Relaxed point defects in Lu2Te3 (R-3m)

Each is one defect in a periodic cell, named by the atoms that it adds and removes. Nearby atoms may have rearranged, and its site needn't be the most stable one. Unless it was free, the lattice is the bulk crystal's, which may come from another functional.

One Te vacancy (Lu20Te29, charge +2), relaxed in r2SCAN+rVV10:
49
Lattice="10.6572 -3.6918 0 -4.2629 2.4612 -10.4045 0 14.7671 0" pbc="T T T"
Te 2.129 6.244 -10.386
Te -2.209 13.491 -10.367
Te -4.161 17.167 -10.372
Lu 6.421 1.235 -8.45
Lu -2.124 8.616 -8.467
Lu 2.167 1.219 -8.403
Lu 0.007 4.932 -8.436
Lu 4.268 4.921 -8.438
Lu 6.344 8.56 -8.388
Lu 2.123 8.659 -8.404
Lu 0.001 12.279 -8.423
Lu 4.29 12.293 -8.427
Lu -2.082 15.958 -8.355
Te 4.315 -0.018 -6.861
Te -2.111 3.689 -6.874
Te 2.136 3.684 -6.877
Te 6.398 3.679 -6.9
Te -0.007 7.38 -6.879
Te -2.13 11.05 -6.87
Te 2.151 11.106 -6.853
Te 4.219 7.348 -6.84
Te 6.4 11.047 -6.847
Te 0.05 14.724 -6.838
Te 8.482 2.437 -3.573
Te 4.316 2.454 -3.584
Te 2.104 6.148 -3.607
Te 6.389 6.193 -3.587
Te 0.003 9.841 -3.608
Te 4.265 9.91 -3.551
Te 8.511 9.928 -3.571
Te -0.036 2.436 -3.548
Te 2.204 13.526 -3.543
Lu 2.192 1.244 -2.003
Lu -0.008 4.92 -1.997
Lu 4.24 4.973 -2.028
Lu 8.532 4.959 -2.03
Lu 2.111 8.571 -2.018
Lu 6.394 8.623 -1.991
Lu -0.023 12.275 -2.043
Lu 8.795 -2.613 -1.779
Lu 6.401 1.531 -1.814
Lu 4.024 12.151 -1.782
Te 4.328 -0.036 -0.079
Te 8.473 -0.03 -0.096
Te 6.406 11.133 -0.071
Te 2.144 3.687 -0.036
Te -0.014 7.385 -0.034
Te 4.267 7.397 -0.032
Te 8.536 7.39 -0.021

One Lu vacancy (Lu19Te30, charge -3), relaxed in r2SCAN+rVV10:
49
Lattice="10.6572 -3.6918 0 -4.2629 2.4612 -10.4045 0 14.7671 0" pbc="T T T"
Lu -2.139 8.587 -8.477
Lu 2.137 8.624 -8.453
Lu 6.395 8.618 -8.457
Lu 6.315 1.178 -8.406
Lu 0.076 4.837 -8.414
Lu 4.191 4.843 -8.42
Lu 0.023 12.396 -8.421
Lu 4.251 12.413 -8.408
Lu -2.02 15.963 -8.392
Te 4.236 0.012 -6.897
Te -2.118 3.685 -6.878
Te 2.147 3.651 -6.912
Te 6.408 3.682 -6.886
Te 0.002 7.379 -6.913
Te 4.267 7.379 -6.907
Te -2.136 11.041 -6.919
Te 2.129 11.056 -6.883
Te 6.396 11.057 -6.911
Te 0.051 14.757 -6.905
Te 6.402 -1.217 -3.529
Te -0.004 2.444 -3.529
Te 4.283 2.471 -3.536
Te 8.501 2.472 -3.523
Te 2.115 6.162 -3.538
Te 6.38 6.184 -3.528
Te -0.013 9.863 -3.538
Te 4.242 9.885 -3.528
Te 8.528 9.88 -3.538
Te 2.143 13.531 -3.537
Lu 2.16 1.219 -1.956
Lu 4.241 4.921 -1.969
Lu 8.507 4.933 -1.966
Lu 2.123 8.612 -1.967
Lu 6.388 8.673 -1.952
Lu -0.004 12.336 -1.971
Lu 8.517 -2.445 -1.902
Lu 6.39 1.2 -1.902
Lu -0.03 4.883 -1.948
Lu 4.293 12.342 -1.908
Te 4.225 0.023 -0.032
Te 8.563 0.019 -0.027
Te 2.141 3.684 -0.003
Te 6.396 3.715 -0.018
Te -0.007 7.395 -0.02
Te 4.257 7.387 -0.016
Te 8.529 7.391 -0.016
Te 6.392 11.045 -0.024
Te 2.122 11.079 -0.024
Te 0.015 14.751 0.001

One Lu vacancy (Lu19Te30, charge -2, atomic moments summing to 0.6 μB), relaxed in r2SCAN+rVV10:
49
Lattice="10.6572 -3.6918 0 -4.2629 2.4612 -10.4045 0 14.7671 0" pbc="T T T"
Te -4.253 17.212 -10.4
Lu 6.349 1.232 -8.462
Lu -2.124 8.599 -8.464
Lu 4.221 12.365 -8.459
Lu 0.06 4.83 -8.427
Lu 4.225 4.862 -8.44
Lu 2.135 8.615 -8.448
Lu 6.395 8.621 -8.436
Lu 0.021 12.385 -8.422
Lu -2.018 15.962 -8.407
Te 4.202 0.048 -6.872
Te 2.174 3.597 -6.912
Te -2.158 3.687 -6.879
Te 6.413 3.683 -6.883
Te 0.012 7.35 -6.9
Te 4.264 7.367 -6.893
Te -2.132 11.051 -6.897
Te 2.134 11.055 -6.878
Te 6.382 11.103 -6.897
Te 0.071 14.761 -6.902
Te 6.387 -1.214 -3.53
Te -0.006 2.444 -3.53
Te 4.281 2.476 -3.537
Te 8.502 2.468 -3.529
Te 2.114 6.16 -3.54
Te 6.385 6.187 -3.529
Te -0.011 9.858 -3.539
Te 4.246 9.885 -3.524
Te 8.53 9.876 -3.539
Te 2.139 13.532 -3.532
Lu 2.159 1.221 -1.957
Lu -0.032 4.884 -1.955
Lu 4.248 4.929 -1.976
Lu 8.509 4.925 -1.973
Lu 2.125 8.612 -1.969
Lu 6.39 8.671 -1.951
Lu -0.005 12.328 -1.974
Lu 8.515 -2.448 -1.915
Lu 6.385 1.212 -1.913
Lu 4.28 12.338 -1.906
Te 4.229 0.024 -0.025
Te 8.554 0.014 -0.025
Te 2.15 3.691 -0.001
Te 6.393 3.708 -0.011
Te -0.001 7.398 -0.01
Te 4.258 7.383 -0.007
Te 8.531 7.383 -0.008
Te 2.116 11.072 -0.009
Te 6.394 11.057 -0.014

One interstitial Te atom (Lu20Te31, charge -2), loosely relaxed in r2SCAN+rVV10:
51
Lattice="10.6572 -3.6918 0 -4.2629 2.4612 -10.4045 0 14.7671 0" pbc="T T T"
Te 4.241 2.459 -10.365
Te 6.409 -1.124 -10.307
Te -0.083 2.386 -10.271
Te -2.145 6.081 -10.253
Te -3.67 9.503 -10.253
Te 4.287 10.526 -10.27
Te 2.115 13.64 -10.323
Te 1.517 5.771 -10.131
Lu 6.22 8.501 -8.78
Lu 4.274 5.112 -8.739
Lu 2.289 8.513 -8.737
Lu 2.106 1.276 -8.365
Lu 6.373 1.274 -8.353
Lu 0.029 12.268 -8.411
Lu -2.19 15.89 -8.401
Lu -1.965 8.52 -8.173
Lu 4.294 12.439 -8.138
Lu -0.148 4.777 -8.032
Te 4.276 7.385 -6.913
Te 2.128 10.948 -6.928
Te 6.392 10.865 -6.885
Te -2.189 11.13 -6.919
Te 2.274 3.723 -6.838
Te 6.337 3.754 -6.845
Te -0.006 14.726 -6.829
Te 4.224 0.17 -6.704
Te -2.363 3.482 -6.715
Te 0.225 7.363 -6.738
Te 8.529 2.106 -3.591
Te 6.097 6.368 -3.642
Te 0.285 10.08 -3.63
Te 0.043 2.424 -3.454
Te 4.261 2.486 -3.463
Te 2.129 6.109 -3.487
Te 4.28 9.923 -3.48
Te 8.551 9.923 -3.541
Te 2.174 13.632 -3.451
Te 6.348 -1.239 -3.427
Lu 8.523 4.933 -3.309
Lu 8.525 -2.441 -1.891
Lu 6.343 1.223 -1.857
Lu 0.061 4.866 -1.857
Lu 4.267 4.905 -1.856
Lu 2.172 8.587 -1.944
Lu 6.431 8.713 -1.919
Lu 0.006 12.426 -1.911
Lu 2.156 1.261 -1.812
Lu 4.231 12.325 -1.839
Te 8.482 4.893 -0.454
Te 4.378 7.408 -0.01
Te 2.105 11.03 -0.003

One interstitial Lu atom (Lu21Te30, charge +3), relaxed in r2SCAN+rVV10:
51
Lattice="10.6572 -3.6918 0 -4.2629 2.4612 -10.4045 0 14.7671 0" pbc="T T T"
Te -2.158 6.123 -10.4
Te 2.153 6.186 -10.401
Te -0.071 9.858 -10.357
Te 2.124 13.604 -10.39
Lu 6.428 8.594 -8.726
Lu 4.273 4.83 -8.453
Lu -2.04 16.039 -8.493
Lu 6.389 1.182 -8.415
Lu 2.152 1.268 -8.38
Lu 0.018 4.922 -8.42
Lu -2.162 8.483 -8.415
Lu 2.06 8.645 -8.445
Lu 4.213 12.344 -8.447
Lu 0.056 12.374 -8.417
Te 4.3 7.387 -6.954
Te 6.426 11.026 -6.968
Te -2.117 3.656 -6.867
Te -2.146 11.055 -6.925
Te 4.262 -0.032 -6.828
Te 6.374 3.64 -6.825
Te 2.15 3.72 -6.825
Te 0.009 7.375 -6.831
Te 2.13 11.07 -6.844
Te 0.001 14.784 -6.832
Lu 6.398 8.611 -5.207
Te 6.419 -1.18 -3.59
Te -0.015 2.431 -3.585
Te 8.529 2.491 -3.582
Te 2.14 6.138 -3.579
Te 0.005 9.85 -3.571
Te 2.128 13.542 -3.577
Te 4.255 2.496 -3.548
Te 8.491 9.84 -3.456
Te 4.283 9.862 -3.489
Te 6.367 6.2 -3.442
Lu 8.518 -2.37 -1.959
Lu 2.121 1.23 -1.994
Lu 6.402 1.275 -1.997
Lu -0.013 4.885 -2.034
Lu 8.582 4.883 -1.965
Lu 2.077 8.547 -1.994
Lu 0.073 12.272 -1.967
Lu 4.3 12.434 -1.997
Lu 4.177 4.879 -1.918
Lu 6.362 8.635 -1.685
Te 2.205 11.062 -0.054
Te 4.294 0.028 -0.011
Te 8.528 0 -0.005
Te 0.012 7.313 -0.019
Te 8.526 7.383 -0.004
Te 10.642 11.041 -0.012

One interstitial Lu atom (Lu21Te30, charge +2, atomic moments summing to 0.5 μB), relaxed in r2SCAN+rVV10:
51
Lattice="10.6572 -3.6918 0 -4.2629 2.4612 -10.4045 0 14.7671 0" pbc="T T T"
Te -2.154 6.122 -10.401
Te 2.15 6.188 -10.402
Te -0.059 9.851 -10.362
Te 2.129 13.59 -10.394
Lu 6.426 8.598 -8.659
Lu 4.279 4.842 -8.454
Lu 2.078 8.649 -8.453
Lu 4.22 12.328 -8.456
Lu -2.048 16.02 -8.489
Lu 2.148 1.249 -8.402
Lu 6.395 1.186 -8.422
Lu 0.026 4.92 -8.428
Lu -2.154 8.505 -8.434
Lu 0.062 12.352 -8.439
Te -2.11 3.662 -6.875
Te 4.28 7.371 -6.934
Te -2.126 11.049 -6.924
Te 6.429 11.059 -6.937
Te 4.265 -0.029 -6.843
Te 6.382 3.646 -6.832
Te 2.15 3.699 -6.837
Te 0.01 7.374 -6.848
Te 2.139 11.07 -6.843
Te 0 14.766 -6.84
Lu 6.398 8.613 -5.207
Te 6.408 -1.187 -3.58
Te -0.018 2.453 -3.573
Te 8.528 2.489 -3.567
Te 2.136 6.155 -3.571
Te -0.004 9.847 -3.569
Te 2.127 13.546 -3.562
Te 4.248 2.49 -3.539
Te 6.366 6.169 -3.475
Te 4.265 9.869 -3.49
Te 8.515 9.855 -3.478
Lu 8.51 -2.384 -1.957
Lu 2.109 1.235 -1.985
Lu 6.398 1.273 -1.991
Lu -0.011 4.903 -2.01
Lu 8.572 4.899 -1.955
Lu 2.076 8.568 -1.972
Lu 0.059 12.268 -1.959
Lu 4.289 12.413 -1.978
Lu 4.184 4.899 -1.925
Lu 6.369 8.629 -1.753
Te 4.289 0.031 -0.011
Te 8.527 -0.001 -0.004
Te 0.006 7.33 -0.017
Te 8.528 7.382 -0.003
Te 10.643 11.039 -0.011
Te 2.196 11.068 -0.048

Te in place of one Lu atom (Lu19Te31, charge +1), relaxed in r2SCAN+rVV10:
50
Lattice="10.6572 -3.6918 0 -4.2629 2.4612 -10.4045 0 14.7671 0" pbc="T T T"
Lu 6.399 1.291 -8.517
Lu -0.059 4.916 -8.509
Lu 4.319 4.921 -8.522
Lu 0.046 12.257 -8.515
Lu 4.235 12.251 -8.502
Lu -2.169 16.054 -8.522
Lu -2.099 8.624 -8.422
Lu 2.149 8.571 -8.441
Lu 6.413 8.614 -8.429
Te 2.13 1.235 -7.984
Te -2.177 3.698 -6.889
Te 6.397 3.691 -6.881
Te 0.022 7.32 -6.866
Te 4.275 7.319 -6.867
Te 2.142 11.046 -6.879
Te -2.078 11.109 -6.862
Te 6.404 11.106 -6.881
Te -0.07 14.724 -6.757
Te 4.306 -0.04 -6.737
Te 2.126 3.752 -6.739
Te 6.372 -1.21 -3.577
Te 8.511 2.473 -3.556
Te 2.137 6.172 -3.567
Te 6.4 6.16 -3.558
Te 0.005 9.859 -3.558
Te -0.018 2.483 -3.544
Te 4.255 2.464 -3.541
Te 4.279 9.875 -3.543
Te 8.52 9.856 -3.548
Te 2.129 13.545 -3.532
Lu 8.494 -2.444 -1.988
Lu 2.118 1.236 -1.971
Lu 6.389 1.225 -1.97
Lu -0.008 4.945 -1.994
Lu 4.271 4.929 -2.006
Lu 8.53 4.925 -1.994
Lu 2.143 8.632 -2
Lu 6.393 8.614 -1.978
Lu -0.003 12.304 -1.984
Lu 4.268 12.321 -1.955
Te 10.623 -3.679 -0.021
Te 4.239 0.019 -0.005
Te 8.544 0.013 -0.021
Te 2.131 3.72 -0.022
Te 6.395 3.686 -0.012
Te 0.033 7.403 -0.009
Te 4.266 7.361 -0.014
Te 8.536 7.36 -0.002
Te 2.129 11.077 0.001
Te 6.405 11.055 -0.003

Te in place of one Lu atom (Lu19Te31, charge -1), relaxed in r2SCAN+rVV10:
50
Lattice="10.6572 -3.6918 0 -4.2629 2.4612 -10.4045 0 14.7671 0" pbc="T T T"
Lu 4.23 12.289 -8.559
Lu 6.4 1.246 -8.524
Lu 0.003 4.928 -8.535
Lu 4.299 4.939 -8.536
Lu -2.143 8.604 -8.51
Lu 2.142 8.61 -8.488
Lu 6.417 8.626 -8.494
Lu 0.01 12.268 -8.545
Lu -2.118 16.015 -8.52
Te 2.119 1.268 -7.098
Te -2.097 3.698 -6.933
Te 6.391 3.679 -6.918
Te -0.011 7.398 -6.939
Te 4.296 7.407 -6.926
Te -2.133 11.037 -6.93
Te 2.131 11.061 -6.93
Te 6.382 11.099 -6.95
Te 4.556 -0.203 -6.752
Te -0.334 14.522 -6.761
Te 2.166 4.139 -6.739
Te -0.006 2.453 -3.551
Te 4.292 2.47 -3.576
Te 8.502 2.467 -3.573
Te 6.377 6.206 -3.583
Te -0.014 9.87 -3.606
Te 4.254 9.904 -3.574
Te 2.151 13.53 -3.576
Te 6.419 -1.218 -3.53
Te 2.098 6.196 -3.529
Te 8.495 9.88 -3.531
Lu 2.168 1.219 -2.009
Lu -0.049 4.9 -1.983
Lu 4.258 4.934 -2.036
Lu 8.508 4.938 -2.045
Lu 2.126 8.664 -2.02
Lu 6.362 8.669 -1.976
Lu -0.002 12.323 -2.028
Lu 8.517 -2.435 -1.926
Lu 6.398 1.215 -1.937
Lu 4.292 12.341 -1.941
Te 2.136 3.703 -0.056
Te 6.404 3.725 -0.062
Te 0.008 7.418 -0.065
Te 4.245 7.366 -0.058
Te 8.531 7.372 -0.062
Te 2.117 11.092 -0.056
Te 0.01 14.764 -0.054
Te 4.245 0.028 -0.03
Te 8.542 0.014 -0.008
Te 6.384 11.073 -0.014

Te in place of one Lu atom (Lu19Te31, charge -3), relaxed in r2SCAN+rVV10:
50
Lattice="10.6572 -3.6918 0 -4.2629 2.4612 -10.4045 0 14.7671 0" pbc="T T T"
Lu 6.365 1.132 -8.465
Lu -2.2 8.544 -8.546
Lu 2.135 8.589 -8.475
Lu 6.403 8.577 -8.528
Lu 0.013 12.314 -8.469
Lu 4.255 12.341 -8.487
Lu 0.195 4.716 -8.376
Lu -2.04 15.927 -8.425
Lu 4.083 4.713 -8.34
Te 2.145 2.486 -7.975
Te -0.054 7.391 -6.992
Te 4.303 7.393 -6.954
Te -2.165 10.978 -6.966
Te 6.388 11.008 -6.966
Te 4.41 -0.153 -6.866
Te -2.075 3.644 -6.912
Te 6.379 3.608 -6.902
Te 2.134 11.028 -6.921
Te -0.11 14.583 -6.852
Te 2.127 4.445 -6.107
Te 6.395 -1.238 -3.572
Te -0.057 2.407 -3.637
Te 4.309 2.464 -3.555
Te 8.507 2.457 -3.573
Te -0.006 9.84 -3.566
Te 8.493 9.853 -3.574
Te 2.112 13.484 -3.617
Te 6.39 6.158 -3.523
Te 4.232 9.871 -3.543
Te 2.206 6.291 -3.438
Lu 2.099 1.204 -2.091
Lu 0.026 4.865 -2.073
Lu 8.533 4.902 -1.989
Lu 6.37 8.665 -1.957
Lu -0.028 12.322 -2.018
Lu 4.277 12.342 -1.96
Lu 8.499 -2.472 -1.936
Lu 6.409 1.16 -1.925
Lu 4.291 4.881 -1.931
Lu 2.114 8.711 -1.887
Te 4.083 0.031 -0.189
Te 8.718 0.01 -0.176
Te 2.156 3.633 -0.06
Te 8.519 7.36 -0.057
Te 0.012 14.726 -0.06
Te 6.427 3.649 -0.002
Te 10.614 3.651 -0.05
Te 4.253 7.355 -0.028
Te 2.116 11.107 -0.041
Te 6.373 11.062 -0.032

Te in place of one Lu atom (Lu19Te31, charge -2, atomic moments summing to 0.6 μB), loosely relaxed in r2SCAN+rVV10:
50
Lattice="10.6572 -3.6918 0 -4.2629 2.4612 -10.4045 0 14.7671 0" pbc="T T T"
Lu 6.339 1.21 -8.492
Lu 0.014 4.827 -8.474
Lu -2.187 8.593 -8.538
Lu 2.143 8.584 -8.467
Lu 6.388 8.582 -8.491
Lu -0.015 12.327 -8.451
Lu 4.204 12.312 -8.522
Lu 4.105 4.654 -8.374
Lu -2.074 15.93 -8.43
Te 2.54 2.125 -7.797
Te 4.287 7.328 -6.958
Te -0.054 7.391 -6.964
Te 6.405 3.646 -6.892
Te -2.148 3.666 -6.927
Te -2.173 11.001 -6.925
Te 2.122 11.028 -6.911
Te 6.336 11.052 -6.948
Te 4.388 -0.135 -6.801
Te -0.149 14.608 -6.837
Te 1.953 4.341 -6.315
Te 6.389 -1.243 -3.579
Te -0.009 2.397 -3.614
Te 4.284 2.475 -3.566
Te 8.515 2.476 -3.61
Te -0.002 9.845 -3.564
Te 8.501 9.852 -3.57
Te 2.125 13.508 -3.575
Te 6.4 6.173 -3.525
Te 2.23 6.272 -3.505
Te 4.24 9.879 -3.535
Lu 0.043 4.904 -2.129
Lu 8.51 -2.471 -1.958
Lu 2.134 1.207 -2.016
Lu 6.411 1.185 -1.981
Lu 4.3 4.901 -1.952
Lu 8.536 4.903 -1.997
Lu 6.374 8.669 -1.951
Lu -0.026 12.321 -2.007
Lu 2.119 8.685 -1.91
Lu 4.279 12.337 -1.939
Te 8.727 0.04 -0.24
Te 4.193 0.028 -0.092
Te 2.141 3.673 -0.054
Te 10.622 3.667 -0.05
Te 6.421 3.625 0.001
Te 4.26 7.357 -0.023
Te 8.515 7.356 -0.043
Te 2.105 11.095 -0.03
Te 6.375 11.082 -0.012
Te -0.002 14.744 -0.039

Lu in place of one Te atom (Lu21Te29, charge +1), relaxed in r2SCAN+rVV10:
50
Lattice="10.6572 -3.6918 0 -4.2629 2.4612 -10.4045 0 14.7671 0" pbc="T T T"
Te -0.017 2.481 -10.36
Te 4.228 2.452 -10.357
Te -2.116 6.136 -10.396
Te 2.127 13.552 -10.367
Lu 6.415 1.277 -8.518
Lu 0.071 4.911 -8.451
Lu 2.137 8.58 -8.474
Lu 6.423 8.577 -8.468
Lu 4.219 12.246 -8.515
Lu -2.101 15.99 -8.517
Lu 2.083 1.25 -8.418
Lu 4.281 4.926 -8.416
Lu -2.118 8.611 -8.444
Lu 0 12.28 -8.43
Te 6.414 3.659 -6.856
Te 0.008 7.366 -6.876
Te 4.278 7.402 -6.871
Te 2.146 11.042 -6.871
Te -2.136 11.069 -6.854
Te -0.027 14.756 -6.859
Te 4.296 -0.043 -6.823
Te -2.155 3.697 -6.799
Te 2.142 3.669 -6.815
Te 6.39 11.096 -6.8
Lu 6.429 -1.245 -5.073
Te 6.395 6.181 -3.557
Te -0.009 9.864 -3.56
Te 4.281 2.385 -3.53
Te 8.467 2.378 -3.507
Te -0.098 2.469 -3.515
Te 2.124 6.165 -3.529
Te 8.495 9.948 -3.523
Te 4.32 9.958 -3.508
Te 2.228 13.553 -3.542
Lu 2.089 1.238 -1.967
Lu 4.279 4.916 -1.994
Lu 8.513 4.906 -1.991
Lu 6.395 8.617 -1.95
Lu 2.137 8.66 -1.98
Lu 0.012 12.333 -2.006
Lu 8.436 -2.397 -1.891
Lu 6.358 1.144 -1.892
Lu -0.001 4.943 -1.94
Lu 4.291 12.37 -1.852
Te 10.629 -3.682 -0.005
Te 6.399 3.651 -0.023
Te 0.005 7.385 -0.005
Te 4.266 7.381 -0.019
Te 8.566 7.378 -0.013
Te 2.131 11.097 -0.012

Lu in place of one Te atom (Lu21Te29, charge +3), loosely relaxed in r2SCAN+rVV10:
50
Lattice="10.6572 -3.6918 0 -4.2629 2.4612 -10.4045 0 14.7671 0" pbc="T T T"
Te 4.223 2.448 -10.358
Te -0.008 2.474 -10.36
Te -2.113 6.124 -10.398
Te 6.381 13.535 -10.398
Te 2.124 13.577 -10.361
Lu 6.406 1.298 -8.502
Lu 6.39 8.52 -8.454
Lu 4.201 12.253 -8.51
Lu -2.076 15.952 -8.47
Lu 2.086 1.255 -8.372
Lu 4.266 4.941 -8.396
Lu 0.073 4.968 -8.416
Lu -2.116 8.621 -8.438
Lu 2.131 8.612 -8.442
Lu -0.015 12.277 -8.419
Te 6.406 3.672 -6.861
Te 2.142 11.067 -6.86
Te 4.327 -0.058 -6.791
Te -2.149 3.684 -6.804
Te 2.135 3.685 -6.805
Te 0.006 7.382 -6.844
Te 4.261 7.401 -6.837
Te -2.143 11.068 -6.844
Te 6.382 11.071 -6.811
Te -0.014 14.742 -6.82
Lu 6.441 -1.281 -5.064
Te 2.116 6.146 -3.55
Te 6.397 6.187 -3.562
Te -0.002 9.86 -3.583
Te 8.49 9.962 -3.552
Te 2.22 13.55 -3.554
Te 4.288 2.404 -3.543
Te 8.463 2.384 -3.538
Te -0.104 2.456 -3.538
Te 4.303 9.968 -3.53
Lu 2.101 1.244 -1.995
Lu -0.007 4.922 -1.966
Lu 4.276 4.929 -2.006
Lu 8.528 4.917 -2.026
Lu 2.132 8.616 -2.013
Lu 6.397 8.623 -1.972
Lu -0.002 12.321 -2.041
Lu 8.501 -2.446 -1.864
Lu 6.381 1.205 -1.903
Lu 4.279 12.345 -1.887
Te 6.401 3.663 -0.019
Te -0.003 7.382 -0.02
Te 4.265 7.394 -0.024
Te 8.562 7.382 -0.013
Te 2.127 11.099 -0.009

Lu in place of one Te atom (Lu21Te29, charge +5), loosely relaxed in r2SCAN+rVV10:
50
Lattice="10.6572 -3.6918 0 -4.2629 2.4612 -10.4045 0 14.7671 0" pbc="T T T"
Te 2.148 6.286 -10.337
Te -2.26 13.465 -10.335
Te -4.148 17.155 -10.332
Lu 6.426 1.347 -8.551
Lu 4.17 12.231 -8.569
Lu -1.988 15.897 -8.47
Lu 2.055 1.289 -8.412
Lu 4.262 4.934 -8.368
Lu 0.089 5.026 -8.415
Lu 6.323 8.414 -8.439
Lu -2.116 8.623 -8.431
Lu 2.12 8.675 -8.363
Lu -0.025 12.256 -8.397
Te 4.291 -0.022 -6.857
Te 6.4 3.657 -6.857
Te 6.39 11.014 -6.866
Te -2.126 3.671 -6.84
Te 2.112 3.682 -6.806
Te -0.008 7.4 -6.81
Te 4.221 7.373 -6.783
Te -2.16 11.065 -6.825
Te 2.161 11.134 -6.82
Te 0.029 14.726 -6.799
Lu 6.389 -1.298 -5.436
Te 4.347 2.413 -3.554
Te 2.101 6.125 -3.587
Te 6.401 6.211 -3.579
Te 0.011 9.851 -3.625
Te -0.097 2.433 -3.541
Te 8.452 2.366 -3.545
Te 4.293 9.986 -3.524
Te 8.466 10.004 -3.548
Te 2.267 13.538 -3.534
Lu 8.546 4.947 -2.063
Lu -0.024 12.291 -2.086
Lu 2.161 1.266 -2.013
Lu -0.004 4.909 -1.972
Lu 4.265 4.98 -2.029
Lu 2.114 8.568 -2.035
Lu 6.378 8.618 -1.963
Lu 8.804 -2.599 -1.688
Lu 6.401 1.568 -1.713
Lu 3.989 12.155 -1.686
Te 4.292 0.012 -0.021
Te 8.455 -0.027 -0.016
Te 2.174 3.673 -0.003
Te 10.638 3.66 -0.034
Te 4.257 7.4 -0.013
Te 8.555 7.374 -0.023
Te 6.39 11.159 -0.017

Lu in place of one Te atom (Lu21Te29, charge -1), loosely relaxed in r2SCAN+rVV10:
50
Lattice="10.6572 -3.6918 0 -4.2629 2.4612 -10.4045 0 14.7671 0" pbc="T T T"
Te 2.187 6.166 -10.35
Te -4.241 9.84 -10.379
Te -0.008 9.898 -10.382
Te 0.1 2.469 -10.325
Te 4.29 2.511 -10.322
Te -2.044 6.242 -10.342
Te 2.019 13.574 -10.344
Lu 6.445 0.891 -8.714
Lu 6.384 8.649 -8.477
Lu 2.181 8.659 -8.493
Lu -0.077 12.365 -8.476
Lu 2.156 1.267 -8.38
Lu 0.039 4.89 -8.397
Lu 4.313 4.902 -8.365
Lu -2.136 8.614 -8.394
Lu 4.149 12.45 -8.396
Lu -2.063 16.14 -8.411
Te 6.446 3.478 -6.994
Te 6.376 11.162 -6.984
Te 0.083 7.392 -6.932
Te 4.277 7.424 -6.874
Te -2.171 11.112 -6.854
Te 2.048 11.11 -6.896
Te 4.31 0.082 -6.824
Te 2.167 3.71 -6.778
Te -2.096 3.753 -6.792
Te -0.007 14.784 -6.845
Te -0.01 9.217 -3.838
Te 6.234 -1.17 -3.527
Te 8.535 2.322 -3.505
Te 4.361 2.545 -3.517
Te 2.181 6.044 -3.49
Te 6.468 6.22 -3.517
Te 4.219 9.906 -3.518
Te 8.594 9.988 -3.292
Te -0.005 2.267 -3.209
Te 1.97 13.662 -3.237
Lu -0.06 11.651 -2.547
Lu 6.399 1.256 -1.862
Lu 8.516 4.803 -1.94
Lu 0.025 4.898 -1.872
Lu 4.358 4.969 -1.896
Lu 2.145 8.533 -1.948
Lu 6.344 8.664 -1.915
Lu 8.229 -2.266 -1.794
Lu 2.39 1.412 -1.752
Lu 4.214 12.314 -1.842
Lu -0.049 14.109 -0.762
Te 8.652 7.524 -0.126
Te 1.875 11.255 -0.124

Lu in place of one Te atom (Lu21Te29, charge +2, atomic moments summing to 0.4 μB), relaxed in r2SCAN+rVV10:
50
Lattice="10.6572 -3.6918 0 -4.2629 2.4612 -10.4045 0 14.7671 0" pbc="T T T"
Te 4.225 2.447 -10.354
Te -0.011 2.478 -10.358
Te -2.116 6.131 -10.396
Te 2.124 13.563 -10.36
Lu 6.411 1.287 -8.504
Lu 2.139 8.596 -8.456
Lu 6.414 8.552 -8.462
Lu 4.211 12.247 -8.509
Lu -2.091 15.974 -8.497
Lu 2.081 1.254 -8.389
Lu 0.072 4.933 -8.437
Lu 4.274 4.932 -8.406
Lu -2.114 8.614 -8.438
Lu -0.013 12.283 -8.42
Te 6.409 3.668 -6.859
Te 0.011 7.369 -6.863
Te 4.276 7.398 -6.858
Te 2.14 11.058 -6.865
Te 4.306 -0.05 -6.807
Te -2.15 3.691 -6.802
Te 2.138 3.68 -6.808
Te -2.139 11.065 -6.846
Te 6.388 11.082 -6.807
Te -0.024 14.751 -6.836
Lu 6.436 -1.263 -5.074
Te 6.396 6.182 -3.557
Te -0.005 9.861 -3.571
Te 4.288 2.396 -3.539
Te 8.465 2.381 -3.523
Te -0.099 2.46 -3.527
Te 2.122 6.154 -3.536
Te 4.315 9.967 -3.52
Te 8.49 9.957 -3.535
Te 2.223 13.554 -3.549
Lu 2.097 1.243 -1.982
Lu -0.006 4.93 -1.956
Lu 4.278 4.92 -1.999
Lu 8.522 4.908 -2.009
Lu 2.14 8.641 -1.998
Lu 6.393 8.619 -1.962
Lu 0.003 12.329 -2.026
Lu 8.455 -2.414 -1.884
Lu 6.366 1.164 -1.9
Lu 4.283 12.363 -1.866
Te 10.631 -3.683 -0.004
Te 6.402 3.659 -0.023
Te 0.003 7.38 -0.012
Te 4.267 7.386 -0.018
Te 8.566 7.381 -0.014
Te 2.126 11.096 -0.014
